Monoclinic Na3LaAc2Te6 from first principles

Na3LaAc2Te6 was derived from NaAcTe2 (R-3m; itself a constructed crystal) by replacing 33.3% of the Ac by La in an ordered pattern.

How was it computed?
We optimised the atoms and lattice with plane-wave r2SCAN in our DFT code, keeping the symmetry. We then ran the hybrid HSE06 (VASP) on the result. For comparison we relaxed it with PBEsol (our DFT code).

Computing times, on virtual CPUs of a shared AMD EPYC server
Method | k-points | One run
r2SCAN (our DFT code) | 3×4×4 | 62 s on 2 CPUs
PBEsol (our DFT code) | 3×4×4 | 46 s on 2 CPUs
TM (VASP) | 3×4×4 | not given
r2SCAN+D3(BJ) (our DFT code) | 3×4×4 | 31 s on 2 CPUs
HSE06 (VASP) | 2×2×2 | not given
DD-r2SCANH (VASP) | 2×2×2 | not given
One run is the wall time to compute the 12-atom cell from scratch, at fixed geometry with those k-points, plus any analysis of its bands, orbitals and charges, which differs between methods. One run of DD-r2SCANH (VASP) leaves out the run for its permittivity.

Spin-orbit coupling is left out of the properties listed below, though the crystal holds Ac and Te.

Where are the atoms?
The crystal is monoclinic (C2/m). Its primitive cell in POSCAR format:
Na3LaAc2Te6
1.0
0 -2.7336 7.5141
0 8.1969 -0.0014
-7.0993 -4.0985 0.0007
Na Te La Ac
3 6 1 2
Direct
0 0 0
0 0.3327 0.6654
0 0.6673 0.3346
0.747 0.2564 0
0.7481 0.5827 0.6737
0.7481 0.9089 0.3263
0.253 0.7436 0
0.2519 0.0911 0.6737
0.2519 0.4173 0.3263
0.5 0.5 0
0.5 0.8334 0.6668
0.5 0.1666 0.3332

Na has 6 Te at 3.30 to 3.38 Å; La has 6 Te at 3.25 to 3.26 Å; Ac has 6 Te at 3.33 Å.

What does the calculation predict?
Property | Method and value
Band gap (eV) | r2SCAN gives 1.98, HSE06 gives 2.25, PBEsol gives 1.48
Formation energy (eV/atom) | r2SCAN gives −1.671, PBEsol gives −1.358
Volume per atom (Å³) | r2SCAN gives 36.44, PBEsol gives 34.91
Mean static permittivity | r2SCAN gives 13.9, PBEsol gives 15.0
Bulk modulus (GPa) | PBEsol gives 27
Harmonic-mean hole mass (m_e) | r2SCAN gives 0.96, PBEsol gives 0.85

In r2SCAN the gap is indirect; the valence edge is mainly Te p; the conduction edge is mainly Ac d and La d.

What is known of its stability?
At 0 K, r2SCAN finds no imaginary vibration at the zone centre.